Relaxed structures from a DFT study of Cl on Se's site in free-standing monolayer WSe2 (2H) under 2% biaxial tension

They can include metastable forms and reference structures, such as a clean host or a free molecule. Learned potentials proposed many of the starting structures, and made any amorphous part.

A slab (ClSe71W36, charge -1), relaxed in r2SCAN+rVV10:
108
Lattice="20.191 0 0 -10.0955 17.4859 0 0 0 19" pbc="T T F"
Se 0.001 1.946 7.87
Se 6.732 1.949 7.868
Se 10.096 1.947 7.867
Se 13.46 1.949 7.868
Se 3.373 1.955 7.854
Se 16.819 1.955 7.854
Se -1.694 4.861 7.854
Se 1.695 4.861 7.854
Se 5.053 4.863 7.869
Se 8.415 4.862 7.869
Se 11.777 4.862 7.869
Se 15.139 4.863 7.869
Se -3.368 7.774 7.868
Se 0.001 7.771 7.865
Se 3.369 7.774 7.868
Se 6.734 7.775 7.868
Se 10.096 7.774 7.869
Se 13.459 7.775 7.868
Se -5.049 10.688 7.866
Se -1.683 10.689 7.864
Se 1.684 10.689 7.864
Se 5.049 10.688 7.866
Se 8.414 10.686 7.868
Se 11.777 10.686 7.868
Se -6.732 13.6 7.868
Se -3.365 13.602 7.864
Se 0 13.603 7.864
Se 3.366 13.602 7.864
Se 6.733 13.6 7.868
Se 10.096 13.597 7.869
Se -8.417 16.507 7.854
Se -5.05 16.519 7.865
Se -1.682 16.518 7.864
Se 1.683 16.518 7.864
Se 5.051 16.519 7.865
Se 8.418 16.506 7.854
W 3.352 0.011 9.495
W 6.73 0.002 9.501
W 10.096 0.003 9.503
W 13.461 0.002 9.501
W 16.84 0.01 9.495
W 1.71 2.933 9.482
W 5.047 2.919 9.507
W 8.416 2.92 9.505
W 11.776 2.92 9.505
W 15.146 2.919 9.506
W 18.482 2.933 9.482
W -3.366 5.829 9.506
W 0 5.816 9.495
W 3.367 5.829 9.507
W 6.734 5.833 9.507
W 10.096 5.832 9.508
W 13.459 5.833 9.507
W -5.051 8.746 9.505
W -1.681 8.746 9.501
W 1.682 8.746 9.501
W 5.052 8.746 9.505
W 8.414 8.746 9.508
W 11.778 8.746 9.508
W -6.731 11.657 9.505
W -3.365 11.66 9.503
W 0 11.659 9.501
W 3.366 11.66 9.503
W 6.732 11.657 9.505
W 10.096 11.657 9.507
W -8.415 14.575 9.506
W -5.047 14.575 9.501
W -1.683 14.575 9.501
W 1.684 14.575 9.501
W 5.047 14.575 9.501
W 8.416 14.575 9.506
W 10.096 17.458 9.482
Cl 0.001 1.945 11.012
Se 3.362 1.947 11.137
Se 6.732 1.944 11.14
Se 10.096 1.944 11.142
Se 13.46 1.944 11.14
Se 16.83 1.946 11.137
Se -1.681 4.856 11.137
Se 1.682 4.856 11.137
Se 5.051 4.862 11.144
Se 8.415 4.86 11.146
Se 11.778 4.86 11.146
Se 15.141 4.861 11.144
Se -3.364 7.776 11.14
Se 0 7.765 11.133
Se 3.365 7.776 11.14
Se 6.731 7.775 11.146
Se 10.096 7.774 11.146
Se 13.461 7.775 11.146
Se -5.046 10.689 11.143
Se -1.681 10.688 11.14
Se 1.682 10.688 11.14
Se 5.047 10.689 11.142
Se 8.413 10.688 11.146
Se 11.779 10.688 11.146
Se -6.728 13.603 11.14
Se -3.365 13.604 11.14
Se 0 13.603 11.138
Se 3.366 13.604 11.139
Se 6.729 13.602 11.14
Se 10.096 13.6 11.144
Se -8.415 16.52 11.137
Se -5.055 16.522 11.133
Se -1.683 16.517 11.14
Se 1.684 16.517 11.139
Se 5.056 16.522 11.132
Se 8.416 16.52 11.137

A slab (ClSe71W36, charge -1, net moment 2 μB), relaxed in r2SCAN+rVV10:
108
Lattice="20.191 0 0 -10.0955 17.4859 0 0 0 19" pbc="T T F"
Se 0.001 1.944 7.88
Se 6.733 1.947 7.869
Se 10.096 1.945 7.866
Se 13.46 1.947 7.869
Se 3.376 1.951 7.853
Se 16.816 1.951 7.853
Se -1.692 4.864 7.853
Se 1.694 4.864 7.854
Se 5.053 4.862 7.87
Se 8.415 4.861 7.868
Se 11.777 4.861 7.868
Se 15.139 4.862 7.869
Se -3.367 7.773 7.869
Se 0.001 7.772 7.865
Se 3.369 7.773 7.869
Se 6.733 7.774 7.869
Se 10.096 7.773 7.869
Se 13.459 7.774 7.868
Se -5.048 10.687 7.866
Se -1.682 10.689 7.864
Se 1.684 10.689 7.864
Se 5.049 10.687 7.866
Se 8.415 10.685 7.868
Se 11.778 10.685 7.868
Se -6.731 13.599 7.869
Se -3.364 13.601 7.864
Se 0.001 13.602 7.864
Se 3.365 13.601 7.863
Se 6.732 13.599 7.869
Se 10.096 13.596 7.869
Se -8.412 16.504 7.854
Se -5.048 16.516 7.865
Se -1.681 16.516 7.864
Se 1.682 16.516 7.863
Se 5.049 16.516 7.865
Se 8.414 16.504 7.853
W 3.357 0.007 9.497
W 10.096 0.001 9.503
W 16.835 0.007 9.496
W 1.723 2.939 9.482
W 5.047 2.918 9.507
W 8.417 2.919 9.506
W 11.776 2.918 9.505
W 15.146 2.918 9.507
W 18.47 2.938 9.482
W -3.365 5.828 9.507
W 0.001 5.82 9.497
W 3.366 5.828 9.507
W 6.733 5.832 9.508
W 10.096 5.831 9.508
W 13.459 5.832 9.507
W -5.051 8.746 9.506
W -1.68 8.747 9.502
W 1.681 8.747 9.502
W 5.052 8.746 9.506
W 8.414 8.744 9.508
W 11.778 8.744 9.508
W -6.73 11.655 9.506
W -3.364 11.659 9.503
W 0.001 11.658 9.502
W 3.366 11.659 9.503
W 6.732 11.655 9.506
W 10.096 11.656 9.508
W -8.415 14.574 9.507
W -5.044 14.574 9.502
W -1.682 14.573 9.502
W 1.684 14.573 9.502
W 5.045 14.574 9.502
W 8.416 14.574 9.507
W 10.095 17.442 9.482
W -3.363 17.484 9.502
W 3.365 17.484 9.502
Cl 0.001 1.943 11.015
Se 3.366 1.944 11.14
Se 6.733 1.943 11.141
Se 10.096 1.943 11.144
Se 13.459 1.943 11.14
Se 16.827 1.944 11.139
Se -1.681 4.858 11.139
Se 1.682 4.859 11.14
Se 5.051 4.861 11.145
Se 8.415 4.859 11.146
Se 11.778 4.859 11.146
Se 15.141 4.86 11.145
Se -3.364 7.776 11.14
Se 0.001 7.767 11.135
Se 3.365 7.776 11.141
Se 6.732 7.774 11.146
Se 10.096 7.773 11.147
Se 13.461 7.774 11.146
Se -5.046 10.688 11.144
Se -1.681 10.688 11.141
Se 1.682 10.688 11.141
Se 5.047 10.688 11.144
Se 8.413 10.687 11.146
Se 11.779 10.686 11.146
Se -6.727 13.601 11.141
Se -3.363 13.602 11.141
Se 0.001 13.602 11.14
Se 3.365 13.602 11.141
Se 6.729 13.601 11.14
Se 10.096 13.599 11.145
Se -8.412 16.517 11.139
Se -5.052 16.519 11.135
Se -1.682 16.515 11.141
Se 1.683 16.515 11.141
Se 5.053 16.519 11.135
Se 8.413 16.517 11.139

A slab (ClSe71W36, charge -2, net moment 1 μB), relaxed in r2SCAN+rVV10:
108
Lattice="20.191 0 0 -10.0955 17.4859 0 0 0 19" pbc="T T F"
Se 0.001 1.901 7.513
Se -8.389 16.492 7.626
Se 8.389 16.491 7.625
Se 6.722 1.943 7.718
Se 10.096 1.938 7.723
Se 13.47 1.943 7.718
Se 8.417 4.846 7.73
Se 11.776 4.846 7.73
Se 5.059 4.857 7.724
Se 15.133 4.856 7.725
Se 0 7.727 7.732
Se -3.355 7.764 7.714
Se 3.356 7.765 7.714
Se 6.727 7.766 7.725
Se 10.096 7.765 7.717
Se 13.465 7.766 7.725
Se -5.042 10.681 7.71
Se -1.678 10.674 7.721
Se 1.679 10.674 7.721
Se 5.042 10.681 7.71
Se 8.409 10.68 7.702
Se 11.783 10.68 7.703
Se -6.719 13.595 7.689
Se -3.362 13.603 7.708
Se 0 13.6 7.713
Se 3.363 13.603 7.708
Se 6.719 13.594 7.689
Se 10.096 13.59 7.674
Se -5.056 16.536 7.702
Se -1.686 16.518 7.722
Se 1.686 16.518 7.722
Se 5.056 16.535 7.702
Se 3.279 2.015 7.793
Se 16.913 2.014 7.793
Se -1.69 4.772 7.802
Se 1.691 4.773 7.801
W -0.002 0.019 9.174
W -6.729 11.663 9.341
W 6.73 11.663 9.341
W 10.096 11.66 9.333
W -5.053 14.582 9.339
W 5.053 14.582 9.338
W 8.417 14.572 9.307
W 11.775 14.572 9.307
W -6.765 17.481 9.328
W 6.765 17.479 9.327
W 6.718 0.005 9.358
W 10.096 -0.001 9.362
W 13.473 0.005 9.358
W -1.399 2.793 9.425
W 1.4 2.796 9.424
W 5.083 2.939 9.376
W 8.412 2.895 9.368
W 11.78 2.895 9.368
W 15.11 2.939 9.376
W 0.001 5.807 9.393
W 6.734 5.822 9.367
W 10.096 5.828 9.365
W 13.458 5.822 9.367
W 3.418 5.851 9.374
W 16.774 5.851 9.374
W -5.033 8.746 9.358
W -1.68 8.729 9.365
W 1.68 8.729 9.365
W 5.034 8.745 9.358
W 8.416 8.747 9.353
W 11.776 8.747 9.353
W -3.366 11.661 9.351
W 0 11.66 9.356
W 3.367 11.661 9.351
W -1.682 14.569 9.354
W 1.683 14.569 9.354
Se -8.48 16.558 10.925
Se 8.479 16.557 10.927
Se 6.728 1.93 11.019
Se 10.096 1.932 11.01
Se 13.464 1.93 11.019
Se 3.3 1.955 10.97
Se 16.892 1.954 10.97
Se -1.711 4.84 11.007
Se 1.712 4.841 11.007
Se 8.419 4.849 11.004
Se 11.773 4.849 11.004
Se 5.064 4.862 11.022
Se 15.128 4.861 11.022
Se -3.364 7.781 11.017
Se 0 7.755 11.016
Se 3.365 7.782 11.017
Se 6.732 7.779 10.995
Se 10.096 7.778 10.998
Se 13.46 7.779 10.995
Se -5.051 10.695 10.99
Se -1.683 10.686 10.993
Se 1.684 10.686 10.993
Se 5.052 10.695 10.99
Se 8.416 10.699 10.982
Se 11.776 10.699 10.982
Se -6.745 13.62 10.971
Se -3.376 13.608 10.987
Se 0 13.601 10.996
Se 3.377 13.608 10.987
Se 6.745 13.619 10.971
Se 10.096 13.615 10.956
Se -5.084 16.526 10.981
Se -1.692 16.51 10.996
Se 1.692 16.51 10.996
Se 5.085 16.525 10.98
Cl 0.002 2.235 11.487

A slab (ClSe71W36, charge -2, net moment 3 μB), relaxed in r2SCAN+rVV10:
108
Lattice="20.191 0 0 -10.0955 17.4859 0 0 0 19" pbc="T T F"
Se -6.712 13.581 7.842
Se 6.713 13.581 7.842
Se 10.096 13.588 7.839
Se -8.356 16.472 7.782
Se 8.357 16.472 7.782
Se 0 1.912 7.935
Se 6.724 1.947 7.879
Se 10.096 1.943 7.877
Se 13.468 1.947 7.88
Se 3.346 1.967 7.886
Se 16.845 1.967 7.887
Se -1.686 4.847 7.884
Se 1.687 4.847 7.884
Se 5.047 4.854 7.88
Se 8.412 4.853 7.875
Se 11.779 4.853 7.875
Se 15.145 4.854 7.88
Se -3.364 7.767 7.869
Se 0 7.764 7.872
Se 3.364 7.767 7.869
Se 6.73 7.764 7.868
Se 10.096 7.763 7.865
Se 13.462 7.764 7.868
Se -5.042 10.679 7.859
Se -1.68 10.684 7.863
Se 1.681 10.684 7.863
Se 5.043 10.679 7.859
Se 8.41 10.675 7.852
Se 11.782 10.675 7.852
Se -3.359 13.6 7.86
Se 0.001 13.602 7.865
Se 3.36 13.6 7.86
Se -5.042 16.521 7.866
Se -1.681 16.518 7.871
Se 1.681 16.518 7.871
Se 5.043 16.522 7.866
W 10.096 17.327 9.366
W 6.732 -0.001 9.509
W 10.096 -0.002 9.511
W 13.46 -0.001 9.509
W -1.682 2.938 9.539
W 1.683 2.938 9.539
W 5.043 2.916 9.522
W 8.413 2.913 9.514
W 11.779 2.913 9.514
W 15.149 2.916 9.523
W -3.368 5.834 9.516
W 0 5.824 9.517
W 3.368 5.834 9.516
W 6.731 5.826 9.511
W 10.096 5.826 9.509
W 13.46 5.826 9.512
W -5.047 8.743 9.502
W -1.683 8.745 9.504
W 1.684 8.745 9.504
W 5.048 8.743 9.502
W 8.414 8.742 9.498
W 11.778 8.742 9.499
W 10.096 11.648 9.482
W -6.729 11.652 9.49
W -3.364 11.657 9.497
W 0 11.657 9.5
W 3.365 11.657 9.498
W 6.73 11.652 9.49
W -8.394 14.566 9.464
W -5.048 14.566 9.491
W -1.682 14.572 9.503
W 1.683 14.572 9.503
W 5.049 14.566 9.492
W 8.395 14.566 9.464
W -6.746 17.483 9.492
W 6.746 17.483 9.492
Se 10.096 1.94 11.15
Se 8.414 4.857 11.149
Se 11.777 4.857 11.149
Se -3.367 7.783 11.144
Se 0 7.778 11.142
Se 3.368 7.783 11.144
Se 6.733 7.776 11.14
Se 10.096 7.775 11.139
Se 13.459 7.776 11.14
Se -5.05 10.689 11.133
Se -1.683 10.689 11.137
Se 1.684 10.689 11.137
Se 5.051 10.689 11.133
Se 8.416 10.689 11.128
Se 11.776 10.689 11.128
Se -6.735 13.598 11.123
Se -3.369 13.6 11.134
Se 0 13.599 11.139
Se 3.37 13.6 11.134
Se 6.736 13.598 11.123
Se 10.096 13.605 11.096
Se -8.436 16.513 11.104
Se -5.06 16.51 11.129
Se -1.684 16.51 11.145
Se 1.685 16.51 11.146
Se 5.061 16.51 11.129
Se 8.437 16.513 11.104
Se 3.357 1.93 11.151
Se 6.73 1.938 11.151
Se 13.462 1.938 11.151
Se 16.835 1.93 11.151
Cl 0 2.158 11.218
Se -1.694 4.886 11.161
Se 1.694 4.886 11.161
Se 5.051 4.861 11.154
Se 15.141 4.861 11.155

A slab (ClSe71W36, charge -2, net moment 1 μB), relaxed in r2SCAN+rVV10:
108
Lattice="20.191 0 0 -10.0955 17.4859 0 0 0 19" pbc="T T F"
Se -6.715 13.585 7.847
Se 6.715 13.585 7.847
Se 10.096 13.591 7.844
Se -8.36 16.479 7.789
Se 8.36 16.479 7.788
Se 0 1.922 7.923
Se 6.724 1.948 7.884
Se 10.096 1.945 7.881
Se 13.467 1.948 7.883
Se 3.35 1.966 7.887
Se 16.842 1.966 7.886
Se -1.687 4.847 7.884
Se 1.689 4.848 7.884
Se 5.048 4.855 7.882
Se 8.412 4.855 7.879
Se 11.779 4.855 7.879
Se 15.143 4.855 7.882
Se -3.364 7.769 7.873
Se 0.001 7.765 7.875
Se 3.365 7.769 7.873
Se 6.73 7.766 7.872
Se 10.096 7.766 7.87
Se 13.462 7.766 7.871
Se -5.043 10.681 7.863
Se -1.681 10.686 7.867
Se 1.682 10.686 7.867
Se 5.044 10.681 7.863
Se 8.41 10.677 7.856
Se 11.781 10.677 7.856
Se -3.359 13.602 7.864
Se 0 13.603 7.87
Se 3.36 13.601 7.864
Se -5.043 16.523 7.869
Se -1.681 16.52 7.875
Se 1.681 16.519 7.875
Se 5.043 16.523 7.868
W 10.095 17.349 9.368
W 3.351 0.001 9.495
W 6.731 -0.001 9.512
W 10.096 0 9.515
W 13.461 -0.001 9.512
W 16.841 0 9.494
W -1.683 2.935 9.536
W 1.684 2.935 9.536
W 5.042 2.919 9.526
W 8.413 2.916 9.518
W 11.779 2.916 9.518
W 15.15 2.919 9.525
W -3.369 5.832 9.518
W 0 5.822 9.517
W 3.369 5.833 9.518
W 6.731 5.829 9.516
W 10.096 5.828 9.513
W 13.461 5.829 9.515
W -5.048 8.745 9.505
W -1.681 8.746 9.507
W 1.682 8.746 9.507
W 5.049 8.745 9.505
W 8.413 8.744 9.503
W 11.779 8.744 9.503
W -3.365 11.658 9.502
W 0 11.658 9.504
W 3.365 11.658 9.502
W 6.731 11.653 9.494
W 10.096 11.65 9.486
W 13.461 11.653 9.494
W -8.396 14.573 9.468
W -5.048 14.569 9.495
W -1.683 14.574 9.507
W 1.684 14.574 9.506
W 5.048 14.569 9.495
W 8.397 14.573 9.468
Se -3.367 7.783 11.146
Se 0 7.775 11.144
Se 3.368 7.783 11.146
Se 6.732 7.778 11.145
Se 10.096 7.777 11.143
Se 13.46 7.778 11.144
Se -5.05 10.691 11.137
Se -1.683 10.69 11.141
Se 1.684 10.69 11.141
Se 5.051 10.691 11.137
Se 8.417 10.692 11.132
Se 11.775 10.691 11.132
Se -6.737 13.601 11.126
Se -3.37 13.601 11.138
Se 0 13.601 11.142
Se 3.371 13.602 11.138
Se 6.738 13.601 11.126
Se 10.096 13.608 11.1
Se -8.441 16.521 11.104
Se -5.061 16.512 11.133
Se -1.684 16.512 11.149
Se 1.685 16.512 11.149
Se 5.061 16.512 11.133
Se 8.441 16.52 11.104
Se 3.357 1.931 11.154
Se 6.729 1.94 11.154
Se 10.096 1.942 11.153
Se 13.463 1.94 11.153
Se 16.834 1.931 11.153
Cl 0 2.154 11.212
Se -1.692 4.882 11.16
Se 1.693 4.882 11.161
Se 5.051 4.863 11.158
Se 8.414 4.859 11.153
Se 11.778 4.859 11.152
Se 15.141 4.863 11.158

A slab (ClSe71W36, charge -2, net moment 1 μB), relaxed in r2SCAN+rVV10:
108
Lattice="20.191 0 0 -10.0955 17.4859 0 0 0 19" pbc="T T F"
Se 0 1.936 7.885
Se 3.377 1.946 7.857
Se 6.733 1.943 7.874
Se 10.096 1.94 7.87
Se 13.459 1.943 7.873
Se 16.815 1.946 7.857
Se -1.691 4.862 7.856
Se 1.692 4.862 7.856
Se 5.053 4.857 7.873
Se 8.415 4.856 7.873
Se 11.777 4.856 7.873
Se 15.138 4.857 7.873
Se -3.368 7.769 7.875
Se 0.001 7.769 7.868
Se 3.369 7.769 7.875
Se 6.733 7.769 7.873
Se 10.096 7.769 7.874
Se 13.459 7.769 7.873
Se -5.048 10.683 7.87
Se -1.682 10.685 7.868
Se 1.683 10.685 7.868
Se 5.049 10.683 7.87
Se 8.415 10.681 7.872
Se 11.777 10.681 7.872
Se -6.73 13.595 7.874
Se -3.364 13.596 7.868
Se 0 13.597 7.868
Se 3.365 13.596 7.868
Se 6.731 13.595 7.874
Se 10.096 13.591 7.873
Se -8.41 16.498 7.854
Se -5.047 16.512 7.869
Se -1.68 16.511 7.867
Se 1.681 16.511 7.867
Se 5.048 16.512 7.869
Se 8.411 16.498 7.854
W 3.356 0.002 9.498
W 16.836 0.002 9.498
W 1.723 2.937 9.481
W 5.046 2.914 9.508
W 8.419 2.914 9.507
W 11.773 2.914 9.507
W 15.146 2.914 9.508
W 18.468 2.937 9.481
W 0 5.817 9.497
W 3.365 5.819 9.508
W 6.733 5.827 9.509
W 10.096 5.826 9.509
W 13.459 5.827 9.509
W 16.827 5.819 9.508
W -1.677 8.744 9.503
W 1.678 8.744 9.503
W 5.053 8.743 9.507
W 8.414 8.742 9.51
W 11.778 8.741 9.51
W 15.139 8.743 9.507
W 6.732 11.649 9.507
W 13.46 11.649 9.507
W -3.364 11.655 9.505
W 0.001 11.654 9.504
W 3.365 11.655 9.505
W 10.096 11.651 9.509
W -5.042 14.571 9.504
W -1.683 14.57 9.503
W 1.684 14.57 9.503
W 5.043 14.571 9.503
W 8.417 14.571 9.508
W 11.775 14.571 9.508
W 10.096 17.426 9.482
W -3.362 17.479 9.503
W 0.001 17.483 9.505
W 3.363 17.479 9.503
Cl 0 1.935 11.008
Se 3.364 1.94 11.137
Se 6.732 1.939 11.138
Se 10.096 1.937 11.143
Se 13.46 1.939 11.139
Se 16.828 1.94 11.137
Se -1.679 4.854 11.138
Se 1.68 4.854 11.138
Se 5.051 4.855 11.144
Se 8.415 4.854 11.145
Se 11.777 4.854 11.145
Se 15.141 4.855 11.144
Se -3.364 7.771 11.137
Se 0.001 7.762 11.134
Se 3.365 7.771 11.137
Se 6.731 7.77 11.145
Se 10.096 7.769 11.146
Se 13.461 7.77 11.145
Se -5.046 10.684 11.143
Se -1.681 10.684 11.14
Se 1.682 10.684 11.14
Se 5.047 10.684 11.143
Se 8.413 10.683 11.146
Se 11.778 10.683 11.146
Se -6.727 13.597 11.138
Se -3.363 13.598 11.14
Se 0 13.597 11.139
Se 3.364 13.598 11.14
Se 6.728 13.597 11.138
Se 10.096 13.594 11.143
Se -8.41 16.512 11.14
Se -5.052 16.515 11.133
Se -1.681 16.511 11.14
Se 1.682 16.511 11.14
Se 5.053 16.515 11.133
Se 8.411 16.512 11.14

A slab (ClSe71W36, charge +1), relaxed in HSE06:
108
Lattice="20.1177 0 0 -10.0589 17.4225 0 0 0 19" pbc="T T F"
Se 0 1.938 7.862
Se 6.705 1.941 7.862
Se 10.059 1.94 7.863
Se 13.413 1.941 7.862
Se 3.352 1.952 7.856
Se 16.767 1.952 7.856
Se -1.688 4.833 7.857
Se 1.688 4.833 7.856
Se 5.032 4.842 7.867
Se 8.383 4.843 7.863
Se 11.735 4.843 7.863
Se 15.086 4.842 7.867
Se -3.356 7.742 7.862
Se 0 7.736 7.863
Se 3.356 7.742 7.862
Se 6.708 7.744 7.863
Se 10.059 7.744 7.864
Se 13.41 7.744 7.863
Se -5.031 10.647 7.862
Se -1.677 10.646 7.859
Se 1.678 10.646 7.859
Se 5.032 10.647 7.862
Se 8.384 10.646 7.862
Se 11.734 10.646 7.862
Se 10.059 13.549 7.865
Se -6.71 13.551 7.861
Se -3.356 13.553 7.859
Se 0 13.552 7.859
Se 3.356 13.553 7.859
Se 6.71 13.551 7.861
Se -8.396 16.45 7.855
Se -5.037 16.461 7.863
Se -1.678 16.458 7.859
Se 1.679 16.458 7.859
Se 5.038 16.461 7.863
Se 8.396 16.45 7.855
W 3.333 0.012 9.496
W 6.703 0.006 9.499
W 10.059 0.002 9.499
W 13.415 0.006 9.499
W 16.785 0.012 9.496
W 1.685 2.91 9.491
W 5.028 2.905 9.506
W 8.381 2.908 9.502
W 11.737 2.908 9.502
W 15.091 2.905 9.506
W 18.434 2.91 9.491
W -3.352 5.808 9.506
W 0 5.788 9.497
W 3.352 5.808 9.506
W 6.708 5.81 9.505
W 10.059 5.808 9.504
W 13.41 5.81 9.505
W -5.031 8.71 9.502
W -1.679 8.708 9.499
W 1.679 8.708 9.499
W 5.031 8.71 9.502
W 8.382 8.712 9.503
W 11.736 8.712 9.503
W -3.353 11.616 9.499
W 0 11.614 9.497
W 3.354 11.616 9.499
W 6.709 11.616 9.502
W 10.059 11.613 9.504
W 13.409 11.616 9.502
W -8.383 14.522 9.505
W -5.034 14.521 9.499
W -1.679 14.522 9.497
W 1.679 14.522 9.497
W 5.035 14.521 9.499
W 8.384 14.522 9.505
W 10.059 17.415 9.49
Cl 0 1.937 11.023
Se 3.349 1.939 11.141
Se 6.708 1.937 11.142
Se 10.059 1.937 11.14
Se 13.41 1.937 11.142
Se 16.769 1.939 11.141
Se -1.676 4.837 11.141
Se 1.677 4.837 11.141
Se 5.033 4.842 11.145
Se 8.384 4.841 11.144
Se 11.734 4.841 11.144
Se 15.085 4.843 11.145
Se -3.353 7.747 11.142
Se 0 7.734 11.134
Se 3.354 7.747 11.142
Se 6.707 7.746 11.144
Se 10.059 7.745 11.143
Se 13.411 7.746 11.144
Se -5.029 10.649 11.139
Se -1.676 10.647 11.137
Se 1.676 10.647 11.137
Se 5.03 10.649 11.139
Se 8.382 10.647 11.144
Se 11.736 10.647 11.144
Se 10.059 13.549 11.143
Se -6.705 13.551 11.141
Se -3.354 13.554 11.137
Se 0 13.552 11.135
Se 3.355 13.554 11.137
Se 6.705 13.551 11.141
Se -8.387 16.458 11.14
Se -5.039 16.462 11.133
Se -1.678 16.456 11.137
Se 1.679 16.456 11.137
Se 5.04 16.462 11.133
Se 8.387 16.458 11.14

A slab (ClSe71W36, charge +1), relaxed in rev-vdW-DF2:
108
Lattice="20.2228 0 0 -10.1114 17.5135 0 0 0 19" pbc="T T F"
Se 0 1.946 7.837
Se 10.112 1.949 7.844
Se 3.37 1.961 7.835
Se 6.74 1.951 7.843
Se 13.483 1.951 7.845
Se 16.852 1.96 7.837
Se -1.698 4.859 7.836
Se 1.697 4.859 7.836
Se 5.059 4.868 7.847
Se 8.427 4.868 7.844
Se 11.796 4.867 7.845
Se 15.163 4.867 7.848
Se -3.374 7.781 7.845
Se 0 7.777 7.844
Se 3.374 7.781 7.845
Se 6.744 7.784 7.845
Se 10.111 7.784 7.846
Se 13.479 7.784 7.845
Se -5.058 10.701 7.844
Se -1.686 10.7 7.843
Se 1.687 10.7 7.843
Se 5.058 10.701 7.846
Se 8.428 10.7 7.845
Se 11.795 10.7 7.845
Se -6.745 13.619 7.843
Se -3.374 13.622 7.842
Se 0 13.621 7.843
Se 3.374 13.622 7.843
Se 6.746 13.619 7.845
Se 10.112 13.617 7.847
Se -8.439 16.534 7.835
Se -5.063 16.545 7.842
Se -1.687 16.543 7.841
Se 1.687 16.543 7.843
Se 5.063 16.544 7.845
Se 8.437 16.533 7.836
W 3.352 0.011 9.493
W 6.737 0.005 9.499
W 10.111 0.002 9.5
W 13.486 0.005 9.501
W 16.871 0.011 9.495
W 1.692 2.924 9.487
W 5.054 2.922 9.505
W 8.425 2.922 9.502
W 11.798 2.922 9.503
W 15.168 2.921 9.507
W 18.531 2.923 9.488
W 0 5.817 9.495
W 3.371 5.836 9.506
W 6.744 5.839 9.505
W 10.111 5.839 9.505
W 13.479 5.84 9.506
W 16.851 5.836 9.507
W -1.687 8.751 9.501
W 1.687 8.751 9.501
W 5.058 8.754 9.504
W 8.427 8.756 9.505
W 11.796 8.756 9.505
W 15.165 8.755 9.503
W -3.372 11.675 9.501
W 0 11.673 9.5
W 3.372 11.675 9.502
W 6.745 11.674 9.504
W 10.111 11.673 9.506
W 13.479 11.675 9.503
W -8.428 14.595 9.505
W -5.062 14.596 9.499
W -1.688 14.596 9.499
W 1.688 14.596 9.5
W 5.062 14.595 9.501
W 8.429 14.595 9.507
W 10.111 17.506 9.488
Cl -0.001 1.946 11.034
Se 3.365 1.95 11.157
Se 6.742 1.947 11.16
Se 10.111 1.946 11.16
Se 13.48 1.946 11.162
Se 16.859 1.95 11.159
Se -1.685 4.859 11.159
Se 1.685 4.858 11.158
Se 5.059 4.867 11.164
Se 8.428 4.865 11.164
Se 11.795 4.865 11.164
Se 15.163 4.868 11.165
Se -3.371 7.785 11.162
Se 0 7.771 11.154
Se 3.371 7.784 11.162
Se 6.743 7.784 11.165
Se 10.112 7.784 11.164
Se 13.481 7.785 11.164
Se -5.056 10.703 11.16
Se -1.685 10.7 11.158
Se 1.685 10.7 11.159
Se 5.056 10.702 11.162
Se 8.426 10.701 11.165
Se 11.797 10.701 11.164
Se -6.74 13.621 11.161
Se -3.373 13.624 11.157
Se 0 13.622 11.156
Se 3.373 13.623 11.159
Se 6.741 13.62 11.163
Se 10.112 13.618 11.165
Se -8.431 16.545 11.157
Se -5.067 16.547 11.151
Se -1.688 16.542 11.157
Se 1.687 16.542 11.158
Se 5.067 16.547 11.153
Se 8.432 16.544 11.159
